Crystal record: Hf2Ni8AgHg (Pmn21)

This crystal was derived from HfNi4Au (F-43m; itself a constructed crystal) by replacing Au by Hg, then making a 2 + 2 superlattice of Hg and Ag (110) planes.

Method
Our DFT code relaxed the cell in r2SCAN, with our DFT code's soft PAW datasets, plane waves to 500 eV, Gaussian smearing of 0.1 eV. A copy was also relaxed with the hybrid HSE06 (our DFT code), PBEsol (our DFT code) and the machine-learned potential PET-OMat-S.

Computing times, on virtual CPUs of a shared AMD EPYC server
Method | k-points | One run
r2SCAN (our DFT code) | 7×5×4 | 4.7 min on 2 CPUs
r2SCAN (VASP) | 7×5×4 | not given
PBEsol (our DFT code) | 7×5×4 | 2.9 min on 2 CPUs
mBEEF (VASP) | 7×5×4 | not given
HSE06 (our DFT code) | 7×5×4 | 2.8 min on 16 CPUs
PET-OMat-S | n/a | under 1 s on 1 CPU
One run is the wall time to compute the 24-atom cell from scratch, at fixed geometry with those k-points, plus any analysis of its bands, orbitals and charges, which differs between methods.

The properties listed below are for a state with no moment on Ni. HSE06 tends to make a metal's bands too wide and its moments too large, so a GGA is often nearer to measurement. The density of states is a broadened average over interpolated bands, and can be 20% or more from the value at the Fermi level itself. The k-mesh alone can make changes of about 3% in the density of states, so its trend here is hardly resolved.

Structure
The crystal is orthorhombic, Pmn21 (No. 31), with a = 4.799 Å, b = 9.593 Å, c = 6.777 Å. Its sites are Ni 4b (0.251, 0.124, 0.876), 4b (0.249, 0.374, 0.375), 2a (0, 0.000, 0.624), 2a (0, 0.500, 0.625), 2a (0, 0.249, 0.624), 2a (0, 0.752, 0.625); Hf 2a (0, 0.878, 0.997), 2a (0, 0.371, 0.003); Ag 2a (0, 0.124, 0.251); Hg 2a (0, 0.626, 0.249).

Properties
Property | Method and value
Formation energy (eV/atom) | r2SCAN gives −0.311, HSE06 gives −0.252, PBEsol gives −0.376, PET-OMat-S gives −0.338
Volume per atom (Å³) | r2SCAN gives 13.00, HSE06 gives 13.05, PBEsol gives 12.84, PET-OMat-S gives 13.32
Bulk modulus (GPa) | PET-OMat-S gives 175
Density of states within 0.4 eV of E_F (states/eV per atom) | r2SCAN gives 0.67, HSE06 gives 0.45, PBEsol gives 0.72

It has no band gap in r2SCAN, and the states at the Fermi level are mainly Ni d. It has none in HSE06 either.

Stability
At 0 K, PET-OMat-S finds no imaginary vibration in a supercell of 48 atoms.